Relaxed structures from a DFT study of As on In's site at the I1 stacking fault on (0001) in InN (P63mc)

They can include metastable forms and reference structures, such as a clean host or a free molecule. Learned potentials proposed many of the starting structures, and made any amorphous part.

A guest at one site (AsIn107N108), relaxed in r2SCAN:
216
Lattice="10.6427 -6.1446 0 0 12.2892 0 -1.7738 1.0241 25.7689" pbc="T T T"
In 7.106 -0.007 0.001
In 10.634 6.137 0.001
In 3.549 6.154 0.001
N 5.323 -3.069 2.145
N 8.875 -3.076 2.145
N 3.549 0.022 2.099
N 1.795 3.06 2.1
N 5.304 3.06 2.1
N 8.867 3.069 2.145
N 0.006 6.141 2.145
N 7.093 6.141 2.145
N 1.776 9.221 2.145
N 7.099 -0.002 2.152
N 3.549 6.145 2.151
N 0 12.287 2.152
In 1.78 -1.02 2.844
In 5.318 -1.02 2.844
In 0.008 2.048 2.844
In 7.09 2.048 2.844
In 1.778 5.113 2.844
In 5.32 5.113 2.844
In 7.097 -4.097 2.854
In 8.874 -1.027 2.856
In 3.549 2.047 2.865
In 8.867 5.117 2.856
In 0.002 8.192 2.854
In 3.549 8.196 2.856
N 1.78 -1.022 5.005
N 5.316 -1.023 5.005
N 8.869 -1.026 5.016
N 0.006 2.049 5.005
N 3.548 2.046 5.016
N 7.09 2.049 5.005
N 1.774 5.113 5.005
N 5.321 5.112 5.005
N 8.87 5.119 5.016
N 0 8.191 5.014
N 3.548 8.19 5.016
N 7.095 8.191 5.014
In 5.322 -3.072 5.715
In 8.871 -3.075 5.716
In 0.003 0 5.712
In 3.548 -0.003 5.725
In 7.093 0 5.711
In 1.774 3.071 5.724
In 5.323 3.071 5.725
In 8.867 3.069 5.715
In 0.003 6.142 5.715
In 3.548 6.14 5.712
In 7.094 6.142 5.715
In 1.774 9.218 5.715
N 5.323 -3.072 7.881
N 8.871 -3.075 7.881
N 0.002 -0.001 7.879
N 3.549 -0.001 7.887
N 7.096 -0.001 7.877
N 1.776 3.071 7.886
N 5.323 3.071 7.887
N 8.869 3.07 7.881
N 0.002 6.143 7.881
N 3.549 6.143 7.878
N 7.095 6.143 7.88
N 1.775 9.217 7.88
In 5.324 -1.026 8.582
In 8.87 -1.025 8.578
In 0 2.046 8.581
In 3.549 2.047 8.585
In 7.097 2.045 8.582
In 1.775 5.12 8.581
In 5.322 5.12 8.583
In 8.869 5.119 8.577
In 0.001 8.192 8.578
In 3.548 8.192 8.577
In 7.096 8.191 8.578
In 1.773 11.263 8.583
N 8.869 -1.026 10.749
N 8.868 5.118 10.748
N 0.001 8.193 10.749
N 3.547 8.192 10.748
N 7.094 8.189 10.749
N 5.324 -1.026 10.752
N 0 2.046 10.75
N 3.548 2.046 10.753
N 7.097 2.045 10.752
N 1.774 5.119 10.75
N 5.321 5.119 10.752
N 1.774 11.263 10.752
In 8.868 -3.075 11.441
In 3.549 -0.003 11.444
In 7.097 -0.002 11.449
In 1.774 3.071 11.444
In 5.323 3.07 11.444
In 8.87 3.071 11.445
In 0 6.145 11.441
In 3.548 6.145 11.443
In 7.096 6.143 11.447
In 1.774 9.215 11.447
In 5.322 9.214 11.445
In -0.002 12.287 11.443
N 5.323 -3.074 13.627
N 8.868 -3.075 13.623
N 3.552 -0.002 13.625
N 7.097 -0.001 13.632
N 1.775 3.071 13.628
N 5.325 3.069 13.625
N 8.871 3.071 13.627
N 0.002 6.146 13.623
N 3.548 6.146 13.624
N 7.097 6.143 13.631
N 1.775 9.215 13.631
N -0.001 12.287 13.624
In 8.872 -5.121 14.319
In 7.097 -2.051 14.317
In 3.551 -2.048 14.317
In 1.775 1.018 14.306
In 5.322 1.024 14.32
In 8.873 1.024 14.317
In -0.003 4.098 14.305
In 3.553 4.098 14.306
In 7.097 4.094 14.317
In 1.775 7.166 14.319
In 5.321 7.168 14.317
In 0.001 10.241 14.317
N 8.874 -5.119 16.503
N 7.101 -2.053 16.499
N 3.552 -2.044 16.499
N 1.776 1.018 16.486
N 5.321 1.025 16.504
N 8.877 1.023 16.499
N -0.003 4.099 16.486
N 3.555 4.099 16.486
N 7.095 4.092 16.499
N 1.776 7.164 16.504
N 5.319 7.167 16.499
N 0 10.245 16.499
In 1.776 3.072 17.124
In 5.324 -3.073 17.174
In 8.876 -3.071 17.178
In 0.006 0.002 17.178
In 3.545 0.002 17.178
In 7.099 -0.002 17.165
In 5.319 3.074 17.178
In 8.871 3.072 17.174
In 0.002 6.139 17.178
In 3.549 6.139 17.178
In 7.095 6.143 17.166
In 1.776 9.218 17.166
N 7.099 -0.003 19.345
N 1.775 3.071 19.303
N 7.094 6.142 19.346
N 1.775 9.218 19.346
N 5.322 -3.074 19.359
N 8.892 -3.067 19.376
N 0.018 0.014 19.376
N 3.531 0.014 19.376
N 5.3 3.078 19.376
N 8.87 3.071 19.359
N 0.006 6.12 19.376
N 3.544 6.12 19.376
In 3.546 -2.045 20.025
In 7.102 -2.049 20.026
In 5.331 1.018 20.018
In 8.873 1.018 20.026
In 1.775 1.063 20.017
In 0.036 4.075 20.018
In 3.514 4.075 20.018
In 7.091 4.096 20.025
In 1.775 7.176 20.019
In 5.32 7.163 20.026
In 8.862 7.163 20.019
In 0.004 10.244 20.025
N 7.143 -2.064 22.203
N 3.54 -2.002 22.203
N 5.336 1.017 22.19
N 8.907 0.992 22.203
N 7.053 4.081 22.203
N 5.289 7.137 22.203
N 1.776 7.182 22.191
N 8.859 7.161 22.191
N 0.012 10.286 22.203
N 1.776 1.318 22.293
N 0.257 3.948 22.293
N 3.295 3.948 22.293
In 5.323 -3.073 22.882
In 8.892 -3.11 22.905
In -0.02 0.035 22.904
In 3.572 0.036 22.904
In 7.114 -0.011 22.896
In 5.303 3.035 22.904
As 1.776 3.071 22.902
In 8.871 3.071 22.882
In 0.045 6.144 22.905
In 3.508 6.144 22.904
In 7.08 6.134 22.896
In 1.776 9.236 22.896
N 1.775 3.071 24.757
N 0 0.008 25.05
N 3.549 0.008 25.049
N 5.314 3.065 25.05
N 8.87 3.07 25.044
N 3.54 6.139 25.05
N 5.322 9.215 25.044
N 8.877 -3.08 25.05
N 7.099 -0.003 25.055
N 0.01 6.139 25.05
N 7.093 6.141 25.055
N 1.774 9.219 25.055
In 1.775 1.01 25.719
In -0.011 4.101 25.72
In 3.56 4.101 25.719
In 3.551 -2.051 25.757
In 7.093 -2.051 25.756
In 7.099 4.094 25.757
In -1.773 7.17 25.756
In 5.323 7.17 25.757
In -0.001 10.238 25.757

A guest at one site (AsIn107N108), relaxed in r2SCAN:
216
Lattice="10.6427 -6.1446 0 0 12.2892 0 -1.7738 1.0241 25.7689" pbc="T T T"
N 0 12.287 1.849
N 8.868 -3.084 2.142
N 3.54 0.004 2.142
N 7.095 -0.002 2.136
N 1.775 3.061 2.142
N 5.325 3.072 2.147
N 8.878 3.074 2.142
N 0 6.139 2.147
N 3.548 6.143 2.136
N 7.103 6.148 2.142
N 1.765 9.219 2.142
N 5.319 9.217 2.147
In 5.324 -1.025 2.849
In 8.867 -1.024 2.849
In 7.095 2.043 2.849
In 0 2.06 2.812
In 1.776 5.12 2.849
In 5.319 5.12 2.849
In 8.858 5.112 2.812
In 3.548 8.188 2.849
In 1.785 11.257 2.812
In 3.558 2.052 2.862
In 0 8.179 2.862
In 7.085 8.196 2.862
N 5.316 -1.025 5.006
N 8.868 -1.032 5.006
N -0.001 2.023 4.961
N 3.548 2.046 5.013
N 7.098 2.048 5.007
N 1.772 5.113 5.006
N 5.324 5.12 5.006
N 8.887 5.129 4.961
N -0.001 8.188 5.013
N 3.542 8.192 5.006
N 7.092 8.191 5.013
N 1.753 11.274 4.96
In 8.872 -3.08 5.706
In 3.539 -0.004 5.705
In 7.094 -0.003 5.716
In 1.768 3.064 5.706
In 5.324 3.072 5.717
In 8.87 3.076 5.706
In -0.001 6.138 5.717
In 3.546 6.142 5.716
In 7.101 6.141 5.706
In 1.77 9.221 5.705
In 5.317 9.216 5.717
In -0.001 12.286 5.727
N 8.874 -3.078 7.866
N 3.542 -0.005 7.866
N 7.095 -0.002 7.876
N 1.768 3.067 7.866
N 5.321 3.07 7.877
N 8.869 3.077 7.866
N 0 6.143 7.877
N 3.547 6.142 7.876
N 7.1 6.139 7.866
N 1.773 9.221 7.866
N 5.321 9.214 7.877
N 0 12.287 7.877
In 5.319 -1.025 8.577
In 8.868 -1.029 8.577
In -0.001 2.047 8.586
In 3.545 2.044 8.574
In 7.096 2.047 8.577
In 1.773 5.116 8.577
In 5.323 5.119 8.577
In 8.868 5.118 8.586
In 0 8.193 8.574
In 3.545 8.192 8.577
In 7.097 8.189 8.574
In 1.774 11.262 8.587
N 5.319 -1.025 10.742
N 8.867 -1.028 10.742
N -0.001 2.045 10.748
N 3.545 2.044 10.74
N 7.095 2.046 10.742
N 1.772 5.116 10.742
N 5.321 5.119 10.742
N 8.868 5.118 10.748
N -0.001 8.191 10.739
N 3.544 8.19 10.742
N 7.094 8.19 10.74
N 1.772 11.262 10.748
In 8.866 -3.075 11.446
In 3.547 -0.002 11.447
In 7.094 -0.002 11.443
In 1.774 3.07 11.446
In 5.32 3.07 11.442
In 8.869 3.068 11.446
In -0.001 6.142 11.442
In 3.546 6.142 11.443
In 7.093 6.143 11.446
In 1.772 9.213 11.447
In 5.319 9.215 11.44
In -0.001 12.287 11.45
N 8.868 -3.074 13.623
N 3.548 -0.002 13.623
N 7.095 -0.001 13.62
N 1.775 3.071 13.621
N 5.32 3.07 13.619
N 8.869 3.069 13.621
N 0 6.144 13.619
N 3.547 6.142 13.62
N 7.094 6.143 13.623
N 1.774 9.214 13.623
N 5.32 9.216 13.618
N 0 12.287 13.626
In 7.093 -2.049 14.314
In 1.776 1.023 14.317
In 5.322 1.023 14.318
In 8.869 1.021 14.32
In 0.002 4.096 14.314
In 3.549 4.095 14.32
In 7.095 4.093 14.314
In 1.774 7.166 14.318
In 5.319 7.168 14.314
In 8.869 7.167 14.318
In 0 10.237 14.317
In 3.548 10.239 14.32
N 8.87 -5.122 16.495
N 3.549 -2.05 16.498
N 7.093 -2.049 16.49
N 1.777 1.025 16.492
N 5.322 1.023 16.494
N 8.87 1.022 16.498
N 0.004 4.096 16.49
N 3.549 4.095 16.498
N 7.097 4.092 16.49
N 1.775 7.167 16.494
N 5.32 7.169 16.49
N 0 10.237 16.492
In 5.323 -3.074 17.18
In 8.869 -3.069 17.165
In 0.005 -0.004 17.166
In 3.548 0 17.177
In 7.095 -0.003 17.177
In 1.774 3.071 17.179
In 5.324 3.07 17.177
In 8.869 3.072 17.18
In 0.002 6.142 17.177
In 3.549 6.145 17.177
In 7.091 6.141 17.166
In 1.773 9.215 17.177
N 8.869 -3.069 19.346
N 7.09 6.14 19.346
N 0.004 12.284 19.347
N 3.544 0.002 19.36
N 7.093 -0.007 19.36
N 1.77 3.069 19.364
N 5.326 3.071 19.36
N 8.869 3.074 19.365
N 0.002 6.138 19.36
N 3.55 6.147 19.36
N 1.768 9.215 19.36
N 5.324 9.213 19.365
In 7.099 -2.053 20.038
In 1.769 1.02 20.038
In 5.321 1.022 20.035
In 8.869 1.02 20.027
In -0.004 4.092 20.038
In 3.549 4.096 20.027
In 7.095 4.1 20.039
In 1.774 7.167 20.035
In 5.326 7.164 20.039
In 8.869 7.167 19.984
In 0 10.244 20.038
In 3.546 10.24 20.027
N 7.113 -2.066 22.237
N 1.752 1.015 22.236
N 5.322 1.022 22.219
N 8.87 1.019 22.207
N -0.017 4.079 22.237
N 3.551 4.096 22.207
N 7.101 4.118 22.237
N 1.774 7.167 22.219
N 5.344 7.16 22.237
N 8.869 7.167 22.164
N 3.546 10.241 22.207
N -0.004 10.262 22.237
In 8.869 -3.115 22.879
In 3.543 -0.002 22.886
In 7.099 -0.006 22.887
In 1.782 3.075 22.88
In 5.324 3.075 22.887
In 8.869 3.061 22.88
In -0.003 6.138 22.887
In 3.553 6.142 22.887
In 7.131 6.163 22.879
In 1.772 9.22 22.887
In 5.314 9.22 22.88
In -0.035 12.308 22.879
N 3.502 0.012 25.064
N 7.103 -0.05 25.064
N 1.785 3.077 25.052
N 5.356 3.101 25.064
N 8.867 3.056 25.052
N -0.011 6.095 25.064
N 3.591 6.157 25.064
N 1.737 9.246 25.064
N 5.308 9.221 25.052
N 8.868 -3.369 25.155
N 7.349 6.289 25.154
N -0.256 12.434 25.154
In 5.32 1.022 25.743
In 1.773 7.166 25.743
In 7.072 -2.088 25.766
In 8.868 1.001 25.757
In 1.753 1.059 25.765
In 0.021 4.058 25.765
In 3.564 4.104 25.757
In 7.136 4.093 25.765
In 5.341 7.203 25.765
As 8.868 7.166 25.763
In -0.044 10.238 25.765
In 3.529 10.248 25.757
